Relaxed surfaces of Cr8O21 (P1)

Miller indices refer to the conventional cell with roughly a = 5.3 Å, b = 6.6 Å, c = 12.2 Å, alpha = 74.8°, beta = 89.0°, gamma = 77.1°. A slab's termination, or an adsorbate's site, needn't be the most stable one. Unless it was free, the lattice is the bulk crystal's, which may come from another functional.

A (012) slab (48 Cr and 126 O atoms), relaxed in r2SCAN with the first 82 atoms held:
174
Lattice="10.6649 0 0 2.7307 15.1536 0 0 0 30.2612" pbc="T T F"
O 1.697 1.387 11.74
O 7.029 1.387 11.74
O 2.93 13.218 11.922
O 8.263 13.218 11.922
Cr 2.991 0.4 11.959
Cr 8.323 0.4 11.959
O 2.066 5.538 12.147
O 7.398 5.538 12.147
O 4.353 1.411 12.401
O 9.685 1.411 12.401
O 1.897 8.478 12.502
O 7.229 8.478 12.502
O 5.715 3.526 12.86
O 11.047 3.526 12.86
O 5.907 11.518 12.974
O 11.239 11.518 12.974
O 5.416 14.54 13.108
O 10.748 14.54 13.108
Cr 1.749 4.533 13.3
Cr 7.081 4.533 13.3
O 4.538 6.812 13.362
O 9.871 6.812 13.362
O 3.034 3.537 13.528
O 8.366 3.537 13.528
O 4.472 9.467 13.934
O 9.804 9.467 13.934
Cr 4.537 2.481 14.073
Cr 9.869 2.481 14.073
Cr 5.29 10.96 14.302
Cr 10.622 10.96 14.302
Cr 4.354 7.826 14.532
Cr 9.686 7.826 14.532
O 0.712 1.408 14.605
O 6.045 1.408 14.605
O 1.423 5.321 14.706
O 6.756 5.321 14.706
O 4.149 12.127 14.91
O 9.482 12.127 14.91
O 3.354 1.349 15.051
O 8.686 1.349 15.051
O 2.883 7.599 15.237
O 8.215 7.599 15.237
O 6.439 10.688 15.324
O 11.771 10.688 15.324
O 4.805 3.639 15.556
O 10.137 3.639 15.556
O 7.373 13.601 15.641
O 12.705 13.601 15.641
Cr 1.872 1.108 15.727
Cr 7.204 1.108 15.727
O 5.523 7.557 15.654
O 10.855 7.557 15.654
Cr 3.475 13.197 16.109
Cr 8.807 13.197 16.109
Cr 1.686 6.475 16.195
Cr 7.019 6.475 16.195
O 4.486 14.604 16.278
O 9.819 14.604 16.278
O 3.181 5.407 16.746
O 8.513 5.407 16.746
O 1.684 2.085 16.929
O 7.016 2.085 16.929
Cr 4.475 4.42 16.965
Cr 9.807 4.42 16.965
O 3.55 9.558 17.153
O 8.882 9.558 17.153
O 5.837 5.431 17.407
O 11.169 5.431 17.407
O 3.381 12.498 17.509
O 8.713 12.498 17.509
O 1.866 7.546 17.867
O 7.199 7.546 17.867
O 4.66 0.385 17.981
O 9.993 0.385 17.981
O 4.169 3.407 18.115
O 9.501 3.407 18.115
Cr 3.233 8.553 18.307
Cr 8.565 8.553 18.307
O 6.022 10.832 18.369
O 11.355 10.832 18.369
O 4.518 7.557 18.534
O 9.85 7.557 18.534
O 0.397 1.402 7.067
O 5.73 1.402 7.067
O 6.902 14.627 7.977
O 12.234 14.627 7.977
O 4.615 7.47 8.15
O 9.947 7.47 8.15
Cr 0.203 0.423 8.266
Cr 5.536 0.423 8.266
O 3.03 2.792 8.321
O 8.362 2.792 8.321
O 4.269 14.567 8.386
O 9.601 14.567 8.386
O 3.034 5.43 8.918
O 8.366 5.43 8.918
Cr 5.746 13.692 9.121
Cr 11.078 13.692 9.121
Cr 3.851 6.9 9.388
Cr 9.184 6.9 9.388
Cr 2.862 3.789 9.506
Cr 8.194 3.789 9.506
O 7.193 12.519 9.618
O 12.525 12.519 9.618
O 5.349 1.243 9.699
O 10.681 1.243 9.699
O 2.685 8.098 9.905
O 8.018 8.098 9.905
O 4.512 12.461 9.942
O 9.844 12.46 9.942
O 1.377 3.587 10.194
O 6.71 3.587 10.194
O 4.888 6.578 10.509
O 10.221 6.578 10.509
O 6.029 14.776 10.537
O 11.361 14.776 10.537
O 4.024 3.488 10.626
O 9.357 3.488 10.626
O 5.877 9.536 10.613
O 11.209 9.536 10.613
Cr 3.066 12.242 10.707
Cr 8.399 12.242 10.707
Cr 1.984 9.157 11.094
Cr 7.316 9.157 11.094
Cr 5.536 2.437 11.164
Cr 10.868 2.437 11.164
O 2.977 10.58 11.245
O 8.309 10.58 11.245
O 5.939 13.498 18.953
O 11.269 13.498 18.951
Cr 6.016 6.514 19.106
Cr 11.348 6.514 19.106
Cr 6.71 15.023 19.293
Cr 12.039 15.023 19.291
Cr 5.885 11.851 19.548
Cr 11.217 11.851 19.548
O 2.19 5.447 19.632
O 7.523 5.447 19.631
O 2.923 9.34 19.723
O 8.255 9.34 19.723
O 2.797 1.047 19.786
O 8.122 1.047 19.78
O 4.836 5.366 20.071
O 10.168 5.366 20.072
O 4.459 11.634 20.351
O 9.792 11.633 20.352
O 7.799 14.806 20.395
O 13.123 14.808 20.397
O 6.208 7.705 20.57
O 11.54 7.705 20.57
O 7.111 11.621 20.625
O 12.444 11.622 20.624
Cr 3.353 5.124 20.747
Cr 8.685 5.122 20.747
O 0.762 2.427 20.868
O 6.091 2.428 20.865
Cr 2.252 2.032 21.132
Cr 7.58 2.03 21.127
Cr 3.199 10.421 21.142
Cr 8.531 10.421 21.143
O 3.231 3.463 21.286
O 8.562 3.46 21.282
O 4.648 9.507 21.886
O 9.981 9.507 21.887
O 3.167 6.083 21.96
O 8.497 6.078 21.961
Cr 6.005 8.528 22
Cr 11.338 8.528 22
O 2.018 9.509 22.277
O 7.35 9.508 22.278
O 2.346 1.224 22.462
O 7.674 1.22 22.457
O 5.835 7.551 23.204
O 11.169 7.551 23.205

A (011) slab (32 Cr and 84 O atoms), relaxed in r2SCAN with the first 50 atoms held:
116
Lattice="10.6649 0 0 1.2467 12.2073 0 0 0 28.0241" pbc="T T F"
O 1.828 10.719 11.724
O 7.161 10.719 11.724
O 4.405 2.819 12.003
O 9.737 2.819 12.003
Cr 4.299 7.14 12.227
Cr 9.632 7.14 12.227
O 2.797 8.327 12.163
O 8.129 8.327 12.163
Cr 0.507 2.258 12.264
Cr 5.839 2.258 12.264
O 5.807 5.944 12.272
O 11.14 5.944 12.272
Cr 1.511 9.329 12.364
Cr 6.844 9.329 12.364
O 3.116 5.707 12.655
O 8.449 5.707 12.655
O 1.518 3.472 12.996
O 6.851 3.472 12.996
Cr 1.634 5.209 13.173
Cr 6.967 5.209 13.173
O 0.413 1.047 13.254
O 5.745 1.047 13.254
O 4.301 11.382 13.355
O 9.633 11.382 13.355
O 1.186 9.471 13.969
O 6.518 9.471 13.969
O 4.568 7.588 14.055
O 9.9 7.588 14.055
O 1.446 5.608 14.669
O 6.779 5.608 14.669
Cr 4.116 11.827 14.838
Cr 9.449 11.827 14.838
O 4.423 3.626 14.931
O 9.755 3.626 14.931
O 2.988 1.361 14.966
O 8.32 1.361 14.966
O 2.646 11.331 15.388
O 7.978 11.331 15.388
Cr 4.238 7.722 15.66
Cr 9.57 7.722 15.66
Cr 1.449 9.913 15.8
Cr 6.782 9.913 15.8
O 5.285 11.121 15.751
O 10.618 11.121 15.751
Cr 3.806 2.573 15.914
Cr 9.138 2.573 15.914
O 2.944 8.713 15.865
O 8.276 8.713 15.865
O 3.932 6.328 16.293
O 9.264 6.328 16.293
O 2.833 9.96 6.981
O 8.167 9.96 6.981
O 3.301 6.239 7.848
O 8.634 6.24 7.847
Cr 2.59 10.179 8.502
Cr 7.923 10.179 8.502
O 3.083 1.824 8.824
O 8.415 1.824 8.824
O 2.701 11.885 8.834
O 8.034 11.885 8.834
O 1.064 9.651 8.894
O 6.397 9.65 8.893
Cr 2.799 6.185 9.338
Cr 8.132 6.185 9.337
O 3.738 9.381 9.365
O 9.071 9.381 9.365
O 1.408 7.123 9.537
O 6.741 7.123 9.537
Cr 5.31 8.288 9.669
Cr 10.643 8.288 9.669
Cr 2.329 0.857 9.785
Cr 7.661 0.857 9.785
O 2.532 4.706 9.796
O 7.865 4.706 9.795
O 4.124 6.883 10.306
O 9.457 6.883 10.306
O 3.382 0.121 10.674
O 8.715 0.121 10.674
O 1.195 1.785 10.738
O 6.527 1.785 10.738
O 5.458 8.614 11.534
O 10.79 8.614 11.534
O 5.61 8.452 16.499
O 10.943 8.452 16.499
O 4.951 1.906 16.737
O 10.283 1.906 16.737
O 2.662 3.376 16.953
O 7.994 3.376 16.953
O 1.621 10.195 17.717
O 6.954 10.195 17.717
O 1.969 0.194 18.088
O 7.302 0.194 18.088
Cr 5.747 8.813 18.363
Cr 11.08 8.813 18.363
O 4.332 9.996 18.489
O 9.664 9.995 18.489
Cr 2.309 3.721 18.635
Cr 7.641 3.721 18.635
Cr 2.948 10.952 18.639
Cr 8.28 10.952 18.639
O 1.976 7.715 18.689
O 7.308 7.716 18.69
O 0.76 3.859 18.802
O 6.092 3.859 18.802
O 3.1 5.215 19.063
O 8.432 5.215 19.063
O 4.649 7.475 19.158
O 9.981 7.475 19.158
Cr 3.136 6.888 19.51
Cr 8.468 6.888 19.51
O 2.835 2.597 19.573
O 8.167 2.598 19.574
O 2.46 10.994 20.132
O 7.792 10.994 20.132
O 2.879 7.01 21.04
O 8.212 7.009 21.04

A (001) slab (16 Cr and 42 O atoms), relaxed in r2SCAN with the first 28 atoms held:
58
Lattice="6.5901 0 0 2.4016 10.3909 0 0 0 25.7584" pbc="T T F"
O 1.837 1.461 10.858
Cr 6.534 1.623 10.884
O 3.038 6.656 10.858
Cr 7.734 6.819 10.884
O 4.569 1.888 11.096
O 5.77 7.084 11.096
O 4.655 4.616 11.491
O 5.856 9.811 11.491
O 6.425 0.106 12.048
O 7.626 5.301 12.048
O 6.515 2.836 12.458
O 7.716 8.032 12.458
Cr 4.551 3.106 12.67
O 2.657 3.273 12.702
Cr 5.751 8.301 12.67
O 3.858 8.469 12.702
Cr 1.181 3.948 12.968
Cr 2.382 9.144 12.968
O 4.463 1.59 13.852
O 5.664 6.786 13.852
O 4.779 4.281 14.146
O 5.98 9.477 14.146
O 7.579 4.318 14.474
O 8.78 9.514 14.474
O 2.046 1.139 14.706
O 3.247 6.334 14.706
Cr 3.512 0.611 14.764
Cr 4.713 5.806 14.764
O 0.976 3.935 7.464
O 2.177 9.13 7.464
Cr 1.178 4.09 9.005
Cr 2.378 9.286 9.005
O 3.5 0.439 9.074
O 4.7 5.635 9.074
O 2.64 3.668 9.404
O 3.84 8.863 9.404
O 6.273 0.524 9.504
O 7.473 5.719 9.504
O 6.643 3.081 9.867
O 7.844 8.276 9.867
Cr 3.311 0.78 10.579
Cr 4.512 5.975 10.579
O 4.058 0.605 16.42
O 5.259 5.801 16.42
O 2.372 2.94 16.988
O 3.574 8.135 16.988
O 6.528 1.745 17.124
O 7.73 6.939 17.124
Cr 5.194 0.765 17.728
Cr 6.395 5.961 17.727
Cr 1.102 2.803 17.896
Cr 2.303 7.998 17.896
O 6.957 4.383 18.154
O 8.158 9.577 18.152
O 4.622 1.511 18.956
O 5.823 6.709 18.955
O 1.498 2.211 19.287
O 2.699 7.407 19.287

A (10-2) slab (32 Cr and 84 O atoms), relaxed in r2SCAN with the first 65 atoms held:
116
Lattice="6.5901 0 0 -0.8673 15.3938 0 0 0 32.2237" pbc="T T F"
O 4.503 2.727 11.407
Cr 5.433 4.071 11.555
O 0.742 7.14 12.149
O 5.417 9.886 12.201
O 4.369 7.602 12.631
Cr 0.524 12.617 12.694
O 4.395 0.419 12.925
O 2.577 4.8 12.893
O 1.476 13.945 12.862
O 5.4 4.581 13.12
O 5.648 13 13.063
Cr 2.43 0.43 13.267
Cr 4.8 8.948 13.295
O 0.536 0.513 13.417
O 2.534 2.302 13.671
O 1.097 11.34 13.746
O 3.389 9.665 14.023
Cr 5.651 0.741 14.105
Cr 2.39 3.871 14.135
O 6.015 8.673 14.512
O 5.506 2.314 14.554
Cr 2.472 10.958 14.745
O 0.918 4.096 14.831
Cr 5.614 4.181 14.972
O 3.341 12.239 14.95
O 2.658 0.05 15.116
O 1.51 7.053 15.141
O 3.649 4.187 15.312
O 5.704 6.057 15.395
O 4.592 15.216 15.354
Cr 0.044 7.401 15.543
O 1.942 10.47 16.137
O 0.027 13.216 16.189
O 5.57 10.932 16.619
Cr 2.592 0.553 16.682
O 3.544 1.882 16.85
O 5.596 3.75 16.913
O 3.777 8.13 16.881
O 1.126 0.936 17.051
O 0.011 7.911 17.108
Cr 3.631 3.76 17.255
Cr -0.589 12.279 17.283
O 1.737 3.843 17.405
O 3.735 5.632 17.659
O 2.298 14.67 17.734
O 4.59 12.996 18.011
Cr 0.262 4.071 18.093
Cr 3.591 7.201 18.123
O 0.116 5.644 18.542
O 0.626 12.003 18.5
Cr 3.673 14.288 18.733
O 2.118 7.426 18.819
O 5.409 0.175 18.938
Cr 0.225 7.511 18.96
O 3.859 3.38 19.104
O 2.711 10.383 19.129
O 0.07 3.153 19.342
O 4.85 7.517 19.3
O 0.314 9.387 19.383
Cr 1.244 10.731 19.53
O 3.143 13.8 20.125
O 2.095 1.153 20.177
O 0.18 14.262 20.607
Cr 3.793 3.884 20.67
O 4.745 5.212 20.838
O 5.902 8.799 7.182
O 4.214 6.603 8.23
Cr 5.94 9.354 8.643
O 3.192 4.309 8.652
O 0.316 10.749 8.663
O 1.548 1.443 8.879
O 2.252 12.563 8.985
O 4.486 9.688 9.13
O 5.052 12.644 9.122
Cr 3.621 5.656 9.32
Cr 0.35 12.455 9.354
O 0.048 8.096 9.722
O 0.41 14.373 9.67
Cr 3.594 12.988 9.878
Cr 1.232 0.554 10.119
O 2.245 6.371 10.079
O 3.488 14.671 10.113
O 4.874 5.335 10.513
O 6.331 0.906 10.748
Cr 1.317 7.683 10.789
Cr 4.456 0.836 11.071
O 2.205 8.941 11.071
O 0.566 12.083 11.122
O 0.31 3.699 11.166
O 2.479 0.83 11.326
O 3.537 12.304 11.28
O 0.179 7.113 20.902
O 4.848 11.033 20.931
O 2.326 4.286 21.019
O 1.244 11.293 21.092
Cr 4.793 7.107 21.158
Cr 1.47 0.214 21.276
O 2.92 7.041 21.49
O 4.328 2.639 21.749
O 0.016 0.929 21.956
Cr 1.427 7.414 22.104
O 4.898 8.674 22.112
Cr 4.798 10.359 22.338
O 1.395 9 22.515
O 1.722 15.326 22.539
Cr 5.747 2.225 22.707
O 0.052 3.496 22.859
Cr 1.456 10.916 22.861
O 3.898 13.729 23.029
O 3.345 10.718 23.096
O -0.447 10.798 23.222
O 1.103 6.558 23.365
O 1.502 12.627 23.549
Cr 2.453 14.034 23.559
O 5.267 1.767 24.119
O 2.533 14.581 25.022
